Relaxed surfaces of CdNiGe2O6 (C2/c)

Miller indices refer to the conventional cell with roughly a = 10.1 Å, b = 9.0 Å, c = 5.4 Å, beta = 105.5°. A slab's termination, or an adsorbate's site, needn't be the most stable one. Unless it was free, the lattice is the bulk crystal's, which may come from another functional.

A (010) slab with H added as an adsorbate (4 Cd, 8 Ge, 1 H, 4 Ni and 24 O atoms, net moment 0.2 μB), relaxed in RPBE with the first 23 atoms held:
41
Lattice="5.4656 0 0 2.6242 9.8798 0 0 0 23.7694" pbc="T T F"
O 2.547 1.466 5.932
O 2.809 8.414 5.932
Cd 4.099 0 6.226
Ge 1.793 2.167 7.344
Ge 3.564 7.713 7.344
O 1.623 3.923 7.564
O 3.734 5.957 7.564
O 5.546 1.51 7.685
O 5.276 8.37 7.685
Ni 5.411 4.94 7.789
O 2.79 1.459 8.743
O 2.567 8.421 8.743
Ge 4.479 2.026 9.099
O 4.411 3.817 9.128
Ni 2.678 4.94 9.145
O 6.412 6.063 9.128
Ge 6.344 7.854 9.099
Cd 1.366 0 10.196
O 5.031 1.221 10.555
O 5.791 8.659 10.555
O 1.745 3.719 10.715
O 3.612 6.161 10.715
Cd 5.411 4.94 11.074
O 2.398 1.112 12.133
Ge 2.397 2.889 12.117
Ge 2.954 6.971 12.125
O 2.944 8.751 12.123
Ni 6.707 9.847 12.089
O 4.069 3.503 12.592
O 6.751 6.357 12.578
Ni 3.985 9.841 13.531
O 1.399 3.393 13.614
O 3.955 6.462 13.602
O 5.142 1.003 13.803
O 5.655 8.821 13.756
Ge 5.163 2.749 13.857
Ge 5.687 7.063 13.94
Cd 2.612 5.053 14.958
O 4.582 3.702 15.353
O 6.185 6.113 15.351
H 5.199 4.486 15.455

A (010) slab with H added as an adsorbate (4 Cd, 8 Ge, 1 H, 4 Ni and 24 O atoms, net moment 1 μB), relaxed in RPBE with the first 23 atoms held:
41
Lattice="5.4656 0 0 2.6242 9.8798 0 0 0 23.7694" pbc="T T F"
O 2.547 1.466 5.932
O 2.809 8.414 5.932
Cd 4.099 0 6.226
Ge 1.793 2.167 7.344
Ge 3.564 7.713 7.344
O 1.623 3.923 7.564
O 3.734 5.957 7.564
O 5.546 1.51 7.685
O 5.276 8.37 7.685
Ni 5.411 4.94 7.789
O 2.79 1.459 8.743
O 2.567 8.421 8.743
Ge 4.479 2.026 9.099
O 4.411 3.817 9.128
Ni 2.678 4.94 9.145
O 6.412 6.063 9.128
Ge 6.344 7.854 9.099
Cd 1.366 0 10.196
O 5.031 1.221 10.555
O 5.791 8.659 10.555
O 1.745 3.719 10.715
O 3.612 6.161 10.715
Cd 5.411 4.94 11.074
Ni 4.089 0.045 11.96
O 3.013 8.824 12.029
Ge 3.126 7.054 12.143
O 2.283 1.169 12.203
Ge 2.271 2.959 12.235
O 6.923 6.457 12.585
O 3.968 3.489 12.67
Ni 0.688 0.455 13.299
O 1.199 3.616 13.599
O 4.222 6.638 13.57
O 5.954 8.94 13.787
Ge 5.929 7.117 13.961
Ge 4.983 3.015 14.171
H 6.408 9.398 14.524
O 5.22 1.33 14.623
Cd 2.652 5.114 15.2
O 4.357 3.974 15.495
O 6.597 6.554 15.459

A (010) slab with H added as an adsorbate (4 Cd, 8 Ge, 1 H, 4 Ni and 24 O atoms, net moment 0.4 μB), relaxed in RPBE with the first 23 atoms held:
41
Lattice="5.4656 0 0 2.6242 9.8798 0 0 0 23.7694" pbc="T T F"
O 2.547 1.466 5.932
O 2.809 8.414 5.932
Cd 4.099 0 6.226
Ge 1.793 2.167 7.344
Ge 3.564 7.713 7.344
O 1.623 3.923 7.564
O 3.734 5.957 7.564
O 5.546 1.51 7.685
O 5.276 8.37 7.685
Ni 5.411 4.94 7.789
O 2.79 1.459 8.743
O 2.567 8.421 8.743
Ge 4.479 2.026 9.099
O 4.411 3.817 9.128
Ni 2.678 4.94 9.145
O 6.412 6.063 9.128
Ge 6.344 7.854 9.099
Cd 1.366 0 10.196
O 5.031 1.221 10.555
O 5.791 8.659 10.555
O 1.745 3.719 10.715
O 3.612 6.161 10.715
Cd 5.411 4.94 11.074
Ni 6.703 9.836 11.933
O 2.99 8.794 12.15
O 2.389 1.154 12.157
Ge 2.314 2.93 12.177
Ge 3.079 7.003 12.16
O 4.018 3.495 12.599
O 6.87 6.405 12.578
Ni 4.07 9.852 13.549
O 1.262 3.436 13.647
O 4.165 6.553 13.601
O 5.82 8.959 13.733
Ge 5.886 7.177 13.94
O 5.241 1.126 14.111
Ge 5.008 2.984 14.053
H 4.464 0.599 14.408
Cd 2.696 5.109 15.125
O 6.582 6.515 15.403
O 4.251 3.657 15.463

A (010) slab with H added as an adsorbate (4 Cd, 8 Ge, 1 H, 4 Ni and 24 O atoms, net moment 1 μB), relaxed in RPBE with the first 23 atoms held:
41
Lattice="5.4656 0 0 2.6242 9.8798 0 0 0 23.7694" pbc="T T F"
O 2.547 1.466 5.932
O 2.809 8.414 5.932
Cd 4.099 0 6.226
Ge 1.793 2.167 7.344
Ge 3.564 7.713 7.344
O 1.623 3.923 7.564
O 3.734 5.957 7.564
O 5.546 1.51 7.685
O 5.276 8.37 7.685
Ni 5.411 4.94 7.789
O 2.79 1.459 8.743
O 2.567 8.421 8.743
Ge 4.479 2.026 9.099
O 4.411 3.817 9.128
Ni 2.678 4.94 9.145
O 6.412 6.063 9.128
Ge 6.344 7.854 9.099
Cd 1.366 0 10.196
O 5.031 1.221 10.555
O 5.791 8.659 10.555
O 1.745 3.719 10.715
O 3.612 6.161 10.715
Cd 5.411 4.94 11.074
O 2.357 1.114 12.124
Ni 6.716 9.874 12.091
Ge 2.301 2.904 12.164
Ge 3.057 6.989 12.161
O 3.013 8.774 12.156
O 3.994 3.458 12.524
O 6.828 6.423 12.512
Ni 1.369 0.041 13.583
O 1.227 3.45 13.565
O 4.114 6.439 13.578
O 5.638 8.865 13.646
O 5.178 0.998 13.668
Ge 5 2.769 13.922
Ge 5.819 7.109 13.91
H 1.893 0.798 14.688
Cd 2.682 4.946 15.022
O 4.235 3.463 15.33
O 6.588 6.42 15.32

A (010) slab (4 Cd, 8 Ge, 4 Ni and 24 O atoms), relaxed in RPBE with the first 23 atoms held:
40
Lattice="5.4656 0 0 2.6242 9.8798 0 0 0 23.7694" pbc="T T F"
O 2.547 1.466 5.932
O 2.809 8.414 5.932
Cd 4.099 0 6.226
Ge 1.793 2.167 7.344
Ge 3.564 7.713 7.344
O 1.623 3.923 7.564
O 3.734 5.957 7.564
O 5.546 1.51 7.685
O 5.276 8.37 7.685
Ni 5.411 4.94 7.789
O 2.79 1.459 8.743
O 2.567 8.421 8.743
Ge 4.479 2.026 9.099
O 4.411 3.817 9.128
Ni 2.678 4.94 9.145
O 6.412 6.063 9.128
Ge 6.344 7.854 9.099
Cd 1.366 0 10.196
O 5.031 1.221 10.555
O 5.791 8.659 10.555
O 1.745 3.719 10.715
O 3.612 6.161 10.715
Cd 5.411 4.94 11.074
Ni 4.099 0 12.121
O 2.366 1.123 12.14
O 2.991 8.757 12.141
Ge 2.298 2.915 12.171
Ge 3.06 6.966 12.171
O 3.989 3.48 12.525
O 6.836 6.4 12.527
Ni 1.366 0.001 13.481
O 1.23 3.431 13.584
O 4.128 6.45 13.584
O 5.155 1.017 13.702
O 5.668 8.865 13.701
Ge 4.984 2.772 13.925
Ge 5.839 7.109 13.925
Cd 2.679 4.942 15.044
O 4.229 3.472 15.337
O 6.595 6.413 15.338
